Relaxed structures from a DFT study of an adlayer of N(CH3)2 on Si-terminated tetragonal MoSi2(112)

They can include metastable forms and reference structures, such as a clean host or a free molecule. Learned potentials proposed many of the starting structures, and made any amorphous part.

A slab (C14H42Mo24N7Si60), relaxed in rev-vdW-DF2 with the first 48 atoms held:
147
Lattice="12.8556 0 0 -3.222 9.6417 0 0 0 25" pbc="T T F"
Si 3.178 3.18 6
Si 9.606 3.18 6
Si -0.039 6.394 6
Si 6.389 6.394 6
Si 3.172 9.608 6
Si 9.6 9.608 6
Si 5.609 2.397 6.673
Si 12.036 2.397 6.673
Si 2.392 5.611 6.673
Si 8.82 5.611 6.673
Si -0.825 8.825 6.673
Si 5.603 8.825 6.673
Mo 1.581 1.583 7.321
Mo 8.009 1.583 7.321
Mo 4.793 4.797 7.321
Mo 11.22 4.797 7.321
Mo 1.576 8.011 7.321
Mo 8.004 8.011 7.321
Si 3.982 0.769 7.968
Si 10.41 0.769 7.968
Si 0.765 3.983 7.968
Si 7.193 3.983 7.968
Si 3.977 7.197 7.968
Si 10.404 7.197 7.968
Si 3.196 3.199 8.641
Si 9.624 3.199 8.641
Si -0.02 6.413 8.641
Si 6.407 6.413 8.641
Si 3.191 9.627 8.641
Si 9.619 9.627 8.641
Mo 5.597 2.385 9.289
Mo 12.024 2.385 9.289
Mo 2.38 5.599 9.289
Mo 8.808 5.599 9.289
Mo -0.836 8.813 9.289
Mo 5.591 8.813 9.289
Si 1.57 1.571 9.937
Si 7.997 1.571 9.937
Si 4.781 4.785 9.937
Si 11.209 4.785 9.937
Si 1.564 7.999 9.937
Si 7.992 7.999 9.937
Si 4 0.787 10.609
Si 10.428 0.787 10.609
Si 0.784 4.001 10.609
Si 7.212 4.001 10.609
Si 3.995 7.215 10.609
Si 10.423 7.215 10.609
Mo 3.195 3.192 11.243
Mo 9.628 3.197 11.246
Mo 9.618 9.616 11.232
Mo -0.028 6.404 11.251
Mo 6.402 6.414 11.259
Mo 3.181 9.631 11.252
Si 5.603 2.396 11.879
Si 12.049 2.403 11.88
Si 2.39 5.625 11.867
Si 8.814 5.615 11.881
Si 5.614 8.829 11.862
Si -0.819 8.814 11.982
Si 1.599 1.573 12.707
Si 8.02 1.589 12.742
Si 11.24 4.796 12.732
Si 1.585 8.028 12.711
Si 4.804 4.802 12.753
Si 7.999 8.009 12.766
Mo 10.44 0.792 13.108
Mo 7.219 4.007 13.112
Mo 4.001 7.224 13.134
Mo 10.408 7.205 13.15
Mo 4.03 0.815 13.207
Mo 0.794 4.002 13.162
Si 9.631 3.134 13.804
Si 3.188 3.181 13.774
Si 0.051 6.373 13.802
Si 6.412 6.383 13.844
Si 3.215 9.607 13.794
Si 9.64 9.595 13.768
Si -0.635 2.241 14.54
Si 5.715 2.481 14.516
Si 9.039 5.465 14.508
Si 2.569 5.566 14.496
Si 5.658 8.847 14.472
Si -1.195 8.132 15.083
N 0 9.557 15.297
H 1.764 1.435 15.65
H 1.436 8.023 15.616
H 4.908 4.835 15.949
H 5.205 0.01 16.043
H 8.186 1.481 15.979
H -1.179 5.505 15.954
C 2.687 1.05 16.103
H 3.436 1.851 16.136
C 1.13 8.972 16.07
H 8.134 9.523 16.055
N 5.662 2.862 16.246
N 2.584 5.519 16.247
N 5.582 9.116 16.213
N 12.117 1.846 16.265
N 8.964 5.323 16.257
H 9.562 3.316 16.397
H 1.77 3.599 16.398
H 6.635 4.768 16.369
H 3.468 7.414 16.449
H 8.507 7.357 16.491
C 5.655 4.299 16.553
C 11.995 0.475 16.727
C 8.732 0.844 16.692
N -1.293 7.478 16.723
H -3.102 9.611 16.794
H 9.725 1.297 16.853
C -0.955 6.072 16.869
H 5.862 7.149 16.877
H -0.376 3.775 16.982
C 9.099 4.098 17.011
C 2.253 4.351 17.032
H 2.485 0.749 17.142
H 0.12 5.947 17.102
C 8.613 6.446 17.095
C 3.089 6.592 17.073
H 0.857 8.802 17.122
H 6.035 1.027 17.241
C 5.83 8.17 17.275
C -0.5 2.759 17.361
H 8.131 3.72 17.393
C 5.733 2.055 17.452
H 3.159 3.904 17.489
H 5.39 4.439 17.614
H 7.659 6.257 17.622
H 11.543 0.452 17.735
H 8.194 0.865 17.655
H -1.538 5.625 17.693
H 3.908 6.232 17.72
H 2.298 6.987 17.745
H 6.787 8.37 17.792
H 0.408 2.486 17.936
H 9.752 4.26 17.89
H 1.567 4.61 17.86
H 9.375 6.625 17.873
H 4.766 2.026 17.997
C -1.3 8.098 18.037
H 5.033 8.226 18.043
H -1.69 9.118 18.026
H 6.485 2.471 18.148
H 11.506 2.75 18.072
H -0.293 8.115 18.508
H -1.946 7.514 18.719

A slab (C14H42Mo24N7Si60), relaxed in rev-vdW-DF2 with the first 48 atoms held:
147
Lattice="12.8556 0 0 -3.222 9.6417 0 0 0 25" pbc="T T F"
Si 3.178 3.18 6
Si 9.606 3.18 6
Si -0.039 6.394 6
Si 6.389 6.394 6
Si 3.172 9.608 6
Si 9.6 9.608 6
Si 5.609 2.397 6.673
Si 12.036 2.397 6.673
Si 2.392 5.611 6.673
Si 8.82 5.611 6.673
Si -0.825 8.825 6.673
Si 5.603 8.825 6.673
Mo 1.581 1.583 7.321
Mo 8.009 1.583 7.321
Mo 4.793 4.797 7.321
Mo 11.22 4.797 7.321
Mo 1.576 8.011 7.321
Mo 8.004 8.011 7.321
Si 3.982 0.769 7.968
Si 10.41 0.769 7.968
Si 0.765 3.983 7.968
Si 7.193 3.983 7.968
Si 3.977 7.197 7.968
Si 10.404 7.197 7.968
Si 3.196 3.199 8.641
Si 9.624 3.199 8.641
Si -0.02 6.413 8.641
Si 6.407 6.413 8.641
Si 3.191 9.627 8.641
Si 9.619 9.627 8.641
Mo 5.597 2.385 9.289
Mo 12.024 2.385 9.289
Mo 2.38 5.599 9.289
Mo 8.808 5.599 9.289
Mo -0.836 8.813 9.289
Mo 5.591 8.813 9.289
Si 1.57 1.571 9.937
Si 7.997 1.571 9.937
Si 4.781 4.785 9.937
Si 11.209 4.785 9.937
Si 1.564 7.999 9.937
Si 7.992 7.999 9.937
Si 4 0.787 10.609
Si 10.428 0.787 10.609
Si 0.784 4.001 10.609
Si 7.212 4.001 10.609
Si 3.995 7.215 10.609
Si 10.423 7.215 10.609
Mo 3.199 3.192 11.224
Mo 9.623 3.19 11.24
Mo -0.025 6.414 11.248
Mo 6.396 6.414 11.274
Mo 3.191 9.617 11.255
Mo 9.612 9.63 11.254
Si 5.621 2.406 11.865
Si 12.039 2.391 11.878
Si 2.386 5.612 11.883
Si 8.816 5.63 11.861
Si -0.815 8.83 11.862
Si 5.603 8.813 11.998
Si 1.586 1.589 12.74
Si 8.023 1.565 12.713
Si 4.807 4.795 12.737
Si 11.225 4.796 12.733
Si 8.013 8.03 12.719
Si 1.577 8.014 12.76
Mo 4.014 0.794 13.117
Mo 0.789 4.012 13.1
Mo 7.223 4.013 13.149
Mo 10.429 7.21 13.12
Mo 10.472 0.825 13.213
Mo 3.967 7.199 13.181
Si 3.192 3.121 13.756
Si 9.594 3.184 13.768
Si -0.021 6.379 13.815
Si 6.467 6.368 13.848
Si -3.199 9.597 13.796
Si 3.193 9.61 13.828
Si 5.753 2.343 14.476
Si -0.823 2.608 14.524
Si 2.634 5.409 14.533
Si 9.011 5.558 14.492
Si -0.735 8.804 14.465
Si 5.275 8.138 15.091
N 6.462 9.604 15.25
H 8.165 1.43 15.616
H 7.916 8.099 15.649
H -1.365 5.052 15.841
H 11.646 0.104 16.043
C 9.093 1.062 16.072
H 9.815 1.885 16.144
C 7.579 9.055 16.067
N 5.607 2.303 16.22
H 1.437 3.152 16.204
N 2.541 4.979 16.233
N 9.068 5.567 16.243
N -0.737 8.845 16.229
H 1.261 0.901 16.311
N -0.902 3.019 16.26
H 10.07 7.412 16.309
H 5.042 0.284 16.369
H 3.183 2.951 16.408
H 6.075 4.327 16.385
H 0.52 7.187 16.416
H 8.249 3.653 16.511
C -0.793 4.45 16.559
H 0.247 4.812 16.56
C 2.329 3.598 16.665
H 6.681 6.255 16.706
N 5.134 7.687 16.799
H 2.735 6.932 16.917
C 1.683 0.138 16.98
C 5.095 1.191 16.987
C 5.704 3.508 17.012
C 9.634 6.669 16.994
C 0.017 7.929 17.049
H 8.881 0.719 17.094
C 8.73 4.446 17.095
H 7.267 8.913 17.113
H 12.067 1.183 17.332
C 2.616 5.924 17.321
H 3.708 9.146 17.311
H 4.08 1.393 17.375
H 4.724 3.807 17.424
C 6.028 6.745 17.441
C 12.016 2.258 17.498
H -2.375 9.273 17.507
H 9.633 4.028 17.579
H -1.213 4.633 17.561
H 8.874 7.159 17.632
H 0.792 8.447 17.65
H 10.432 6.313 17.669
H 2.277 0.659 17.756
H 2.202 3.571 17.76
H -0.634 7.386 17.763
C 4.415 8.462 17.79
H 5.74 1.006 17.867
H 6.386 3.363 17.871
H 8.044 4.757 17.904
H 1.698 5.897 17.944
H 3.467 5.71 17.993
H 5.467 5.972 17.997
H 0.051 2.545 18.09
H 11.127 2.457 18.132
H 6.681 7.254 18.183
H 5.099 9.057 18.433
H 3.848 7.807 18.477

A slab (C14H42Mo24N7Si60), relaxed in rev-vdW-DF2 with the first 48 atoms held:
147
Lattice="12.8556 0 0 -3.222 9.6417 0 0 0 25" pbc="T T F"
Si 3.178 3.18 6
Si 9.606 3.18 6
Si -0.039 6.394 6
Si 6.389 6.394 6
Si 3.172 9.608 6
Si 9.6 9.608 6
Si 5.609 2.397 6.673
Si 12.036 2.397 6.673
Si 2.392 5.611 6.673
Si 8.82 5.611 6.673
Si -0.825 8.825 6.673
Si 5.603 8.825 6.673
Mo 1.581 1.583 7.321
Mo 8.009 1.583 7.321
Mo 4.793 4.797 7.321
Mo 11.22 4.797 7.321
Mo 1.576 8.011 7.321
Mo 8.004 8.011 7.321
Si 3.982 0.769 7.968
Si 10.41 0.769 7.968
Si 0.765 3.983 7.968
Si 7.193 3.983 7.968
Si 3.977 7.197 7.968
Si 10.404 7.197 7.968
Si 3.196 3.199 8.641
Si 9.624 3.199 8.641
Si -0.02 6.413 8.641
Si 6.407 6.413 8.641
Si 3.191 9.627 8.641
Si 9.619 9.627 8.641
Mo 5.597 2.385 9.289
Mo 12.024 2.385 9.289
Mo 2.38 5.599 9.289
Mo 8.808 5.599 9.289
Mo -0.836 8.813 9.289
Mo 5.591 8.813 9.289
Si 1.57 1.571 9.937
Si 7.997 1.571 9.937
Si 4.781 4.785 9.937
Si 11.209 4.785 9.937
Si 1.564 7.999 9.937
Si 7.992 7.999 9.937
Si 4 0.787 10.609
Si 10.428 0.787 10.609
Si 0.784 4.001 10.609
Si 7.212 4.001 10.609
Si 3.995 7.215 10.609
Si 10.423 7.215 10.609
Mo 3.197 3.191 11.237
Mo 9.626 3.191 11.235
Mo 6.401 6.414 11.248
Mo -0.034 6.414 11.271
Mo 3.184 9.63 11.253
Mo 9.62 9.615 11.257
Si 5.607 2.394 11.878
Si 12.041 2.41 11.858
Si 2.392 5.633 11.859
Si 8.814 5.611 11.887
Si 5.616 8.824 11.864
Si -0.825 8.809 11.998
Si 1.602 1.568 12.699
Si 8.019 1.595 12.723
Si 4.798 4.797 12.743
Si 1.583 8.029 12.715
Si 11.231 4.786 12.756
Si 7.999 8.012 12.762
Mo 10.443 0.792 13.12
Mo 0.803 4.014 13.131
Mo 7.217 4.008 13.101
Mo 3.995 7.212 13.124
Mo 4.044 0.826 13.21
Mo 10.391 7.194 13.185
Si 9.622 3.119 13.79
Si 3.17 3.189 13.765
Si 0.029 6.372 13.845
Si 6.392 6.39 13.815
Si 3.222 9.611 13.788
Si 9.619 9.594 13.827
Si -0.609 2.307 14.426
Si 5.629 2.59 14.53
Si 2.546 5.568 14.5
Si 5.605 8.888 14.47
Si 9.013 5.41 14.553
Si -1.181 8.172 15.089
N 0.041 9.609 15.24
H 1.739 1.422 15.64
H 1.463 8.073 15.628
H 5.233 0.063 16.031
H 4.795 4.989 15.99
C 2.689 1.074 16.063
H 3.399 1.909 16.091
H 8.372 3.014 16.118
C 1.149 9.034 16.052
N -0.722 2.348 16.168
H -0.12 4.341 16.22
H 6.557 4.91 16.18
N 5.591 8.906 16.234
N 5.551 3.012 16.255
N 8.864 5.065 16.279
N 2.577 5.574 16.259
H 3.573 7.427 16.327
H 11.503 0.361 16.403
H 7.537 0.924 16.361
H 6.913 7.299 16.377
H 1.86 3.612 16.545
C 5.608 4.461 16.508
H 0.159 6.293 16.737
C -0.762 3.659 16.789
H 11.085 4.102 16.782
H 9.13 7.056 16.845
N -1.352 7.766 16.804
C 11.42 1.332 16.913
C 8.605 3.772 16.879
C 8.017 0.181 17.013
H 10.344 1.558 17.001
C 3.154 6.674 17.009
C 6.393 8.012 17.029
H 2.523 0.749 17.099
C 2.289 4.442 17.118
H 0.835 8.892 17.098
H 5.484 1.188 17.34
C 8.967 6.077 17.303
H -2.712 9.308 17.287
C 5.454 2.265 17.498
H 9.468 3.427 17.477
C -0.496 6.796 17.46
H 7.752 3.835 17.575
H 3.213 4.089 17.613
H 5.501 4.643 17.589
H 7.156 8.551 17.626
H 4.003 9.293 17.585
H 3.97 6.311 17.662
H 2.404 7.15 17.669
H 5.773 7.434 17.744
H 8.631 0.73 17.755
H -0.404 3.607 17.833
C -2.057 8.579 17.777
H 11.836 1.241 17.934
H 1.58 4.721 17.92
H 8.046 6.107 17.918
H 4.518 2.494 18.045
H 9.802 5.86 17.995
H -1.084 6.03 17.999
H 6.293 2.518 18.174
H 0.155 7.286 18.216
H 10.177 7.955 18.446
H -1.357 9.132 18.439

A slab (C14H42Mo24N7Si60), relaxed in rev-vdW-DF2 with the first 48 atoms held:
147
Lattice="12.8556 0 0 -3.222 9.6417 0 0 0 25" pbc="T T F"
Si 3.178 3.18 6
Si 9.606 3.18 6
Si -0.039 6.394 6
Si 6.389 6.394 6
Si 3.172 9.608 6
Si 9.6 9.608 6
Si 5.609 2.397 6.673
Si 12.036 2.397 6.673
Si 2.392 5.611 6.673
Si 8.82 5.611 6.673
Si -0.825 8.825 6.673
Si 5.603 8.825 6.673
Mo 1.581 1.583 7.321
Mo 8.009 1.583 7.321
Mo 4.793 4.797 7.321
Mo 11.22 4.797 7.321
Mo 1.576 8.011 7.321
Mo 8.004 8.011 7.321
Si 3.982 0.769 7.968
Si 10.41 0.769 7.968
Si 0.765 3.983 7.968
Si 7.193 3.983 7.968
Si 3.977 7.197 7.968
Si 10.404 7.197 7.968
Si 3.196 3.199 8.641
Si 9.624 3.199 8.641
Si -0.02 6.413 8.641
Si 6.407 6.413 8.641
Si 3.191 9.627 8.641
Si 9.619 9.627 8.641
Mo 5.597 2.385 9.289
Mo 12.024 2.385 9.289
Mo 2.38 5.599 9.289
Mo 8.808 5.599 9.289
Mo -0.836 8.813 9.289
Mo 5.591 8.813 9.289
Si 1.57 1.571 9.937
Si 7.997 1.571 9.937
Si 4.781 4.785 9.937
Si 11.209 4.785 9.937
Si 1.564 7.999 9.937
Si 7.992 7.999 9.937
Si 4 0.787 10.609
Si 10.428 0.787 10.609
Si 0.784 4.001 10.609
Si 7.212 4.001 10.609
Si 3.995 7.215 10.609
Si 10.423 7.215 10.609
Mo 3.197 3.192 11.237
Mo 9.626 3.192 11.234
Mo 6.401 6.414 11.248
Mo -0.034 6.415 11.271
Mo 3.184 9.631 11.252
Mo 9.62 9.616 11.258
Si 5.607 2.395 11.878
Si 12.041 2.41 11.858
Si 2.391 5.634 11.859
Si 8.813 5.611 11.887
Si 5.616 8.824 11.864
Si -0.826 8.81 11.998
Si 1.601 1.569 12.699
Si 8.018 1.596 12.723
Si 4.797 4.798 12.743
Si 1.582 8.03 12.716
Si 11.23 4.787 12.756
Si 7.998 8.013 12.763
Mo 10.443 0.794 13.12
Mo 0.802 4.016 13.132
Mo 7.216 4.009 13.101
Mo 3.994 7.213 13.124
Mo 4.043 0.828 13.21
Mo 10.39 7.194 13.185
Si 9.62 3.121 13.79
Si 3.168 3.192 13.765
Si 0.026 6.376 13.845
Si 6.39 6.393 13.815
Si 3.218 9.613 13.788
Si 9.618 9.597 13.828
Si -0.615 2.312 14.426
Si 5.62 2.6 14.53
Si 2.539 5.575 14.501
Si 5.594 8.901 14.47
Si 9.009 5.412 14.553
Si -1.191 8.183 15.088
N 0.035 9.614 15.24
H 1.734 1.429 15.642
H 1.455 8.076 15.627
H 5.227 0.066 16.033
H 4.788 5.002 15.992
C 2.686 1.081 16.064
H 3.396 1.915 16.09
H 8.387 3.015 16.121
C 1.142 9.038 16.051
N -0.732 2.357 16.168
H -0.127 4.349 16.218
H 6.55 4.92 16.177
N 5.577 8.921 16.234
N 5.542 3.025 16.255
N 8.859 5.07 16.28
N 2.568 5.581 16.259
H 3.564 7.435 16.33
H 11.484 0.373 16.401
H 7.519 0.936 16.358
H 6.902 7.317 16.381
H 1.851 3.619 16.546
C 5.602 4.473 16.507
H 0.139 6.304 16.742
C -0.771 3.669 16.787
H 11.077 4.113 16.778
H 9.113 7.064 16.841
N -1.369 7.78 16.803
C 11.406 1.343 16.912
C 8.602 3.777 16.882
C 8 0.195 17.012
H 10.331 1.574 17.002
C 3.144 6.681 17.011
C 6.378 8.028 17.032
H 2.521 0.756 17.1
C 2.278 4.45 17.119
H 0.828 8.894 17.096
H 5.462 1.2 17.34
C 8.952 6.086 17.3
H -2.726 9.327 17.277
C 5.441 2.277 17.498
H 9.46 3.444 17.493
C -0.518 6.809 17.463
H 7.739 3.835 17.566
H 3.201 4.098 17.617
H 5.498 4.654 17.589
H 7.138 8.569 17.631
H 3.987 9.306 17.584
H 3.958 6.318 17.666
H 2.392 7.157 17.67
H 5.758 7.447 17.743
H 8.613 0.746 17.753
H -0.414 3.618 17.832
C -2.078 8.595 17.772
H 11.822 1.25 17.934
H 1.568 4.729 17.919
H 8.027 6.114 17.91
H 4.505 2.512 18.044
H 9.783 5.875 17.999
H -1.108 6.045 18
H 6.28 2.525 18.175
H 0.132 7.298 18.22
H 10.15 7.975 18.437
H -1.379 9.146 18.438

A slab (C16H48Mo24N8Si60), relaxed in rev-vdW-DF2 with the first 48 atoms held:
156
Lattice="12.8556 0 0 -3.222 9.6417 0 0 0 25" pbc="T T F"
Si 3.178 3.18 6
Si 9.606 3.18 6
Si -0.039 6.394 6
Si 6.389 6.394 6
Si 3.172 9.608 6
Si 9.6 9.608 6
Si 5.609 2.397 6.673
Si 12.036 2.397 6.673
Si 2.392 5.611 6.673
Si 8.82 5.611 6.673
Si -0.825 8.825 6.673
Si 5.603 8.825 6.673
Mo 1.581 1.583 7.321
Mo 8.009 1.583 7.321
Mo 4.793 4.797 7.321
Mo 11.22 4.797 7.321
Mo 1.576 8.011 7.321
Mo 8.004 8.011 7.321
Si 3.982 0.769 7.968
Si 10.41 0.769 7.968
Si 0.765 3.983 7.968
Si 7.193 3.983 7.968
Si 3.977 7.197 7.968
Si 10.404 7.197 7.968
Si 3.196 3.199 8.641
Si 9.624 3.199 8.641
Si -0.02 6.413 8.641
Si 6.407 6.413 8.641
Si 3.191 9.627 8.641
Si 9.619 9.627 8.641
Mo 5.597 2.385 9.289
Mo 12.024 2.385 9.289
Mo 2.38 5.599 9.289
Mo 8.808 5.599 9.289
Mo -0.836 8.813 9.289
Mo 5.591 8.813 9.289
Si 1.57 1.571 9.937
Si 7.997 1.571 9.937
Si 4.781 4.785 9.937
Si 11.209 4.785 9.937
Si 1.564 7.999 9.937
Si 7.992 7.999 9.937
Si 4 0.787 10.609
Si 10.428 0.787 10.609
Si 0.784 4.001 10.609
Si 7.212 4.001 10.609
Si 3.995 7.215 10.609
Si 10.423 7.215 10.609
Mo 3.2 3.187 11.229
Mo 9.628 3.187 11.229
Mo -0.038 6.41 11.277
Mo 6.39 6.41 11.277
Mo 3.183 9.621 11.257
Mo 9.611 9.621 11.257
Si 5.595 2.402 11.871
Si 12.023 2.402 11.871
Si 2.397 5.617 11.876
Si 8.825 5.617 11.876
Si -0.825 8.797 11.991
Si 5.603 8.797 11.991
Si 1.614 1.583 12.669
Si 8.042 1.583 12.669
Si 4.813 4.799 12.745
Si 11.241 4.799 12.745
Si 1.584 8.03 12.679
Si 8.012 8.03 12.679
Mo 0.798 4.003 13.098
Mo 7.226 4.003 13.098
Mo 4.031 0.802 13.172
Mo 10.459 0.802 13.172
Mo 3.96 7.211 13.207
Mo 10.388 7.211 13.207
Si 3.192 3.152 13.745
Si 9.62 3.152 13.745
Si 0.042 6.349 13.844
Si 6.47 6.349 13.844
Si -3.191 9.614 13.791
Si 3.237 9.614 13.791
Si -0.556 2.294 14.458
Si 5.872 2.294 14.458
Si 2.485 5.487 14.53
Si 8.913 5.487 14.53
Si -1.094 8.094 15.131
Si 5.333 8.094 15.131
N 0.099 9.559 15.216
N 6.527 9.559 15.216
H 1.848 1.413 15.558
H 8.276 1.413 15.558
H 1.613 8.109 15.6
H 8.041 8.109 15.6
H 5.269 0.145 16.001
H 11.697 0.145 16.001
C 2.748 1.016 16.04
C 9.176 1.016 16.04
C 1.242 9.052 16.019
C 7.67 9.052 16.019
H 3.501 1.809 16.133
H 9.929 1.809 16.133
H 4.24 4.165 16.052
H 10.667 4.164 16.052
H -0.515 4.709 16.069
H 5.913 4.709 16.069
N -0.758 2.6 16.189
N 5.669 2.6 16.188
H 1.42 3.34 16.206
H 7.848 3.34 16.206
N 2.304 5.241 16.269
N 8.732 5.241 16.269
C -1.202 3.952 16.485
C 5.226 3.953 16.484
H 0.416 6.364 16.841
H 6.843 6.364 16.841
H 3.015 7.115 16.774
H 9.444 7.115 16.774
C 1.881 4.026 16.921
C 8.308 4.026 16.921
N -1.169 7.749 16.881
N 5.259 7.749 16.881
H 2.505 0.664 17.053
H 8.933 0.664 17.053
H 0.238 1.006 17.102
H 6.666 1.006 17.102
H 0.949 8.904 17.069
H 7.377 8.904 17.069
C 2.839 6.151 17.242
C 9.267 6.151 17.242
C -0.406 1.842 17.369
C 6.021 1.843 17.369
H 2.729 3.522 17.428
H 9.156 3.522 17.429
H -2.808 8.96 17.442
H 3.62 8.961 17.442
H -1.259 4.086 17.574
H 5.168 4.087 17.574
C -0.235 6.878 17.556
C 6.193 6.878 17.556
H 1.142 4.267 17.707
H 7.569 4.267 17.707
H 3.787 5.781 17.668
H 10.215 5.78 17.668
H 5.135 1.447 17.91
H 11.564 1.447 17.91
C -1.949 8.447 17.881
C 4.479 8.447 17.881
H 0.161 2.463 18.084
H 6.588 2.463 18.084
H 2.139 6.276 18.087
H 8.567 6.276 18.087
H -0.766 6.12 18.166
H 5.662 6.12 18.166
H 0.401 7.449 18.265
H 6.829 7.449 18.265
H -1.347 9.185 18.453
H 5.081 9.185 18.453
H -2.342 7.733 18.63
H 4.085 7.733 18.63

A slab (C16H48Mo24N8Si60), relaxed in rev-vdW-DF2 with the first 48 atoms held:
156
Lattice="12.8556 0 0 -3.222 9.6417 0 0 0 25" pbc="T T F"
Si 3.178 3.18 6
Si 9.606 3.18 6
Si -0.039 6.394 6
Si 6.389 6.394 6
Si 3.172 9.608 6
Si 9.6 9.608 6
Si 5.609 2.397 6.673
Si 12.036 2.397 6.673
Si 2.392 5.611 6.673
Si 8.82 5.611 6.673
Si -0.825 8.825 6.673
Si 5.603 8.825 6.673
Mo 1.581 1.583 7.321
Mo 8.009 1.583 7.321
Mo 4.793 4.797 7.321
Mo 11.22 4.797 7.321
Mo 1.576 8.011 7.321
Mo 8.004 8.011 7.321
Si 3.982 0.769 7.968
Si 10.41 0.769 7.968
Si 0.765 3.983 7.968
Si 7.193 3.983 7.968
Si 3.977 7.197 7.968
Si 10.404 7.197 7.968
Si 3.196 3.199 8.641
Si 9.624 3.199 8.641
Si -0.02 6.413 8.641
Si 6.407 6.413 8.641
Si 3.191 9.627 8.641
Si 9.619 9.627 8.641
Mo 5.597 2.385 9.289
Mo 12.024 2.385 9.289
Mo 2.38 5.599 9.289
Mo 8.808 5.599 9.289
Mo -0.836 8.813 9.289
Mo 5.591 8.813 9.289
Si 1.57 1.571 9.937
Si 7.997 1.571 9.937
Si 4.781 4.785 9.937
Si 11.209 4.785 9.937
Si 1.564 7.999 9.937
Si 7.992 7.999 9.937
Si 4 0.787 10.609
Si 10.428 0.787 10.609
Si 0.784 4.001 10.609
Si 7.212 4.001 10.609
Si 3.995 7.215 10.609
Si 10.423 7.215 10.609
Mo 3.2 3.186 11.229
Mo 9.628 3.186 11.229
Mo -0.038 6.41 11.277
Mo 6.39 6.41 11.277
Mo 3.184 9.621 11.257
Mo 9.611 9.621 11.256
Si 5.596 2.402 11.871
Si 12.023 2.402 11.871
Si 2.397 5.616 11.876
Si 8.825 5.616 11.876
Si -0.824 8.797 11.991
Si 5.603 8.797 11.992
Si 1.615 1.582 12.67
Si 8.043 1.583 12.669
Si 4.814 4.798 12.744
Si 11.242 4.798 12.746
Si 1.585 8.029 12.679
Si 8.013 8.029 12.678
Mo 0.799 4.002 13.098
Mo 7.227 4.002 13.097
Mo 4.032 0.801 13.172
Mo 10.46 0.801 13.172
Mo 3.961 7.21 13.207
Mo 10.388 7.21 13.207
Si 3.193 3.15 13.745
Si 9.621 3.151 13.745
Si 0.044 6.347 13.844
Si 6.471 6.347 13.845
Si -3.189 9.614 13.79
Si 3.239 9.613 13.791
Si -0.554 2.293 14.458
Si 5.875 2.292 14.458
Si 2.49 5.483 14.53
Si 8.918 5.482 14.53
Si -1.09 8.09 15.131
Si 5.335 8.093 15.132
N 0.102 9.556 15.215
N 6.53 9.557 15.215
H 1.849 1.408 15.557
H 8.279 1.409 15.56
H 1.616 8.107 15.6
H 8.041 8.103 15.597
H 5.271 0.144 15.999
H 11.702 0.138 15.995
C 2.75 1.012 16.039
C 9.179 1.012 16.041
C 1.245 9.05 16.019
C 7.673 9.048 16.017
H 3.502 1.805 16.133
H 9.932 1.805 16.135
H 4.25 4.168 16.053
H 10.674 4.162 16.067
H -0.508 4.707 16.066
H 5.926 4.706 16.071
N -0.75 2.597 16.189
N 5.674 2.598 16.188
H 1.43 3.332 16.206
H 7.855 3.334 16.206
N 2.311 5.235 16.269
N 8.737 5.236 16.269
C -1.191 3.95 16.489
C 5.236 3.952 16.485
H 0.423 6.359 16.839
H 6.848 6.364 16.842
H 3.013 7.112 16.777
H 9.446 7.112 16.775
C 1.89 4.019 16.92
C 8.315 4.021 16.92
N -1.163 7.743 16.881
N 5.261 7.747 16.881
H 2.506 0.66 17.052
H 8.936 0.659 17.053
H 0.236 0.994 17.097
H 6.669 1.002 17.1
H 0.953 8.903 17.068
H 7.382 8.902 17.067
C 2.843 6.146 17.243
C 9.272 6.147 17.242
C -0.403 1.834 17.366
C 6.025 1.839 17.367
H 2.74 3.516 17.426
H 9.164 3.518 17.427
H -2.803 8.953 17.445
H 3.62 8.955 17.442
H -1.236 4.084 17.579
H 5.179 4.085 17.575
C -0.227 6.873 17.555
C 6.197 6.878 17.557
H 1.152 4.257 17.707
H 7.577 4.26 17.707
H 3.794 5.78 17.665
H 10.221 5.777 17.666
H 5.139 1.443 17.908
H 11.565 1.443 17.908
C -1.942 8.44 17.883
C 4.48 8.443 17.881
H 0.17 2.449 18.082
H 6.593 2.458 18.083
H 2.145 6.264 18.09
H 8.573 6.269 18.088
H -0.756 6.116 18.167
H 5.668 6.12 18.169
H 0.41 7.446 18.263
H 6.833 7.451 18.265
H -1.34 9.179 18.454
H 5.081 9.183 18.453
H -2.334 7.725 18.631
H 4.088 7.729 18.63
